Relaxed structures: Pnnm PtGe2(110) on Cmc21 WP2(111)

4 cells of PtGe2(110) on 3 of WP2(111), with [001] along [10-1]; the film is strained by +2.2% and −0.4% in the plane and −0.3% along its normal. The learned potential PET-MAD placed the film on the substrate, for up to three pairs of terminations. DFT then relaxed up to 6 Å on each side of the interface, with the rest of the substrate held and the rest of the film rigid, and the same atoms of each slab alone.

The interface (48 Ge, 60 P, 24 Pt and 30 W atoms), relaxed in r2SCAN+rVV10:
162
Lattice="0.8681 5.8334 0 -17.38 0 0 0 0 38.4" pbc="T T F"
P -15.873 3.591 7.093
P -10.08 3.591 7.093
P -4.287 3.591 7.093
P -17.245 0.862 7.286
P -11.452 0.862 7.286
P -5.659 0.862 7.286
P -14.398 1.994 7.383
P -8.605 1.994 7.383
P -2.811 1.994 7.383
W -14.368 5.477 7.463
W -8.575 5.477 7.463
W -2.781 5.477 7.463
W -12.243 3.038 8.113
W -6.449 3.038 8.113
W -0.656 3.038 8.113
P -12.089 5.47 8.274
P -6.296 5.47 8.274
P -0.502 5.47 8.274
P -15.045 5.185 9.646
P -9.252 5.185 9.646
P -3.458 5.185 9.646
W -14.284 1.232 9.824
W -8.491 1.232 9.824
W -2.697 1.232 9.824
P -16.5 2.396 9.851
P -10.707 2.396 9.851
P -4.914 2.396 9.851
P -13.631 3.61 10.083
P -7.838 3.61 10.083
P -2.045 3.61 10.083
W -11.445 4.634 10.65
W -5.652 4.634 10.65
W 0.142 4.634 10.65
P -12.124 1.25 11.011
P -6.331 1.25 11.011
P -0.537 1.25 11.011
P -15.041 0.892 12.185
P -9.248 0.892 12.185
P -3.455 0.892 12.185
W -13.455 2.795 12.422
W -7.662 2.795 12.422
W -1.868 2.795 12.422
P -15.662 3.965 12.441
P -9.868 3.965 12.441
P -4.075 3.965 12.441
P -12.766 5.174 12.667
P -6.973 5.174 12.667
P -1.179 5.174 12.667
W -17.248 0.378 13.237
W -11.455 0.378 13.237
W -5.661 0.378 13.237
P -11.265 2.825 13.611
P -5.475 2.83 13.642
P 0.308 2.834 13.6
P -14.175 2.503 14.775
P -8.356 2.489 14.815
P -2.634 2.516 14.803
W -12.571 4.385 15.031
W -1.021 4.4 15.005
P -14.766 5.586 15.014
W -6.777 4.39 15.062
P -8.972 5.56 15.057
P -3.222 5.591 15.081
P -12.762 0.949 15.235
P -1.22 0.961 15.214
P -6.972 0.926 15.345
W -16.4 1.974 15.787
W -10.564 1.962 15.835
W -4.823 1.988 15.922
P -16.203 4.429 16.102
P -10.372 4.408 16.2
P -4.609 4.437 16.271
P -13.371 4.096 17.43
P -1.734 4.067 17.413
W -12.538 0.177 17.521
W -0.987 0.174 17.488
P -7.522 4.048 17.551
W -6.783 0.145 17.703
P -14.754 1.385 17.684
P -11.945 2.485 17.731
P -9.032 1.305 17.831
P -3.276 1.329 17.871
P -0.311 2.475 17.865
P -6.125 2.469 18.11
W -15.61 3.639 18.283
W -9.889 3.57 18.437
W -3.946 3.642 18.451
P -16.238 0.144 18.703
P -10.418 0.038 19.031
P -4.727 0.128 19.132
Ge -12.062 4.809 19.641
Ge -0.505 5.763 19.878
Ge -11.28 2.125 20.232
Ge -2.27 3.135 20.355
Ge -6.489 5.52 20.352
Ge -6.846 2.539 20.717
Ge -15.318 3.732 20.788
Ge -15.815 1.033 20.923
Pt -8.836 5.781 21.411
Pt -5.239 0.645 21.492
Pt -9.199 2.902 21.506
Pt -4.685 3.586 21.476
Pt -0.839 1.449 21.694
Pt -13.424 2.1 21.739
Pt -0.36 4.252 21.708
Pt -13.324 5.046 21.689
Ge -11.961 0.24 22.514
Ge -3.228 1.747 22.517
Ge -2.731 4.821 22.518
Ge -11.492 3.408 22.625
Ge -8.792 1.299 23.388
Ge -8.29 4.265 23.417
Ge 0.237 2.739 23.596
Ge 0.576 5.681 23.554
Ge -5.815 3.805 23.748
Ge -6.3 0.865 23.768
Ge -14.687 2.325 23.847
Ge -14.375 5.267 23.894
Ge -11.924 0.351 24.973
Ge -3.029 1.831 24.971
Ge -11.486 3.277 25.044
Ge -2.588 4.74 24.973
Pt -1.345 0.057 25.776
Pt -14.271 0.785 25.777
Pt -9.818 1.515 25.776
Pt -5.364 2.244 25.777
Pt -0.911 2.973 25.776
Pt -13.837 3.702 25.777
Pt -9.384 4.432 25.776
Pt -4.93 5.16 25.777
Ge -16.623 1.213 26.544
Ge -7.716 2.672 26.544
Ge -16.189 4.13 26.544
Ge -7.282 5.588 26.544
Ge -4.856 0.683 27.725
Ge -13.329 2.141 27.725
Ge -4.422 3.599 27.725
Ge -12.895 5.058 27.725
Ge -2.417 0.252 28.042
Ge -10.89 1.711 28.042
Ge -1.983 3.169 28.042
Ge -10.456 4.627 28.042
Ge -16.512 1.19 29.027
Ge -7.605 2.648 29.027
Ge -16.078 4.106 29.027
Ge -7.171 5.565 29.027
Pt -10.406 0.157 29.953
Pt -5.998 0.9 29.951
Pt -1.499 1.615 29.953
Pt -14.471 2.359 29.951
Pt -9.972 3.074 29.953
Pt -5.564 3.817 29.951
Pt -1.065 4.532 29.953
Pt -14.037 5.275 29.951
Ge -12.756 0.593 30.625
Ge -3.849 2.051 30.625
Ge -12.322 3.51 30.625
Ge -3.415 4.968 30.625
Ge -8.421 1.306 31.366
Ge -16.894 2.765 31.366
Ge -7.987 4.223 31.366
Ge -16.46 5.681 31.366

The strained slab of Pnnm PtGe2(110) alone (48 Ge and 24 Pt atoms), relaxed in r2SCAN+rVV10:
72
Lattice="0.8681 5.8334 0 -17.38 0 0 0 0 25.6" pbc="T T F"
Ge -2.802 0.272 7.316
Ge -11.275 1.73 7.316
Ge -2.368 3.188 7.316
Ge -10.841 4.646 7.316
Ge -15.847 0.997 7.917
Ge -6.94 2.455 7.917
Ge -15.413 3.913 7.917
Ge -6.506 5.372 7.917
Pt -5.215 0.682 8.622
Pt -0.821 1.43 8.617
Pt -13.688 2.141 8.622
Pt -9.294 2.888 8.618
Pt -4.781 3.599 8.622
Pt -0.387 4.347 8.618
Pt -13.254 5.057 8.622
Pt -8.86 5.805 8.617
Ge -12.084 0.387 9.584
Ge -3.177 1.846 9.584
Ge -11.65 3.304 9.584
Ge -2.743 4.762 9.584
Ge -8.793 1.331 10.532
Ge 0.114 2.789 10.532
Ge -8.359 4.247 10.532
Ge 0.548 5.706 10.532
Ge -6.357 0.902 10.861
Ge -14.83 2.36 10.861
Ge -5.923 3.819 10.861
Ge -14.396 5.277 10.861
Ge -11.974 0.382 12.043
Ge -3.067 1.84 12.043
Ge -11.54 3.298 12.043
Ge -2.633 4.757 12.043
Pt -1.39 0.077 12.805
Pt -14.316 0.805 12.805
Pt -9.863 1.535 12.805
Pt -5.409 2.264 12.805
Pt -0.956 2.993 12.805
Pt -13.882 3.722 12.805
Pt -9.429 4.452 12.805
Pt -4.975 5.18 12.805
Ge -16.668 1.233 13.572
Ge -7.761 2.692 13.572
Ge -16.234 4.15 13.572
Ge -7.327 5.608 13.572
Ge -4.9 0.703 14.753
Ge -13.373 2.161 14.753
Ge -4.466 3.62 14.753
Ge -12.939 5.078 14.753
Ge -2.462 0.273 15.07
Ge -10.935 1.731 15.07
Ge -2.028 3.189 15.07
Ge -10.501 4.648 15.07
Ge -16.557 1.21 16.056
Ge -7.65 2.668 16.056
Ge -16.123 4.127 16.056
Ge -7.216 5.585 16.056
Pt -10.451 0.177 16.981
Pt -6.043 0.92 16.98
Pt -1.544 1.635 16.981
Pt -14.516 2.379 16.98
Pt -10.017 3.094 16.981
Pt -5.609 3.837 16.98
Pt -1.11 4.552 16.981
Pt -14.082 5.295 16.98
Ge -12.801 0.613 17.654
Ge -3.894 2.071 17.654
Ge -12.367 3.53 17.654
Ge -3.46 4.988 17.654
Ge -8.466 1.326 18.394
Ge -16.939 2.785 18.394
Ge -8.032 4.243 18.394
Ge -16.505 5.701 18.394
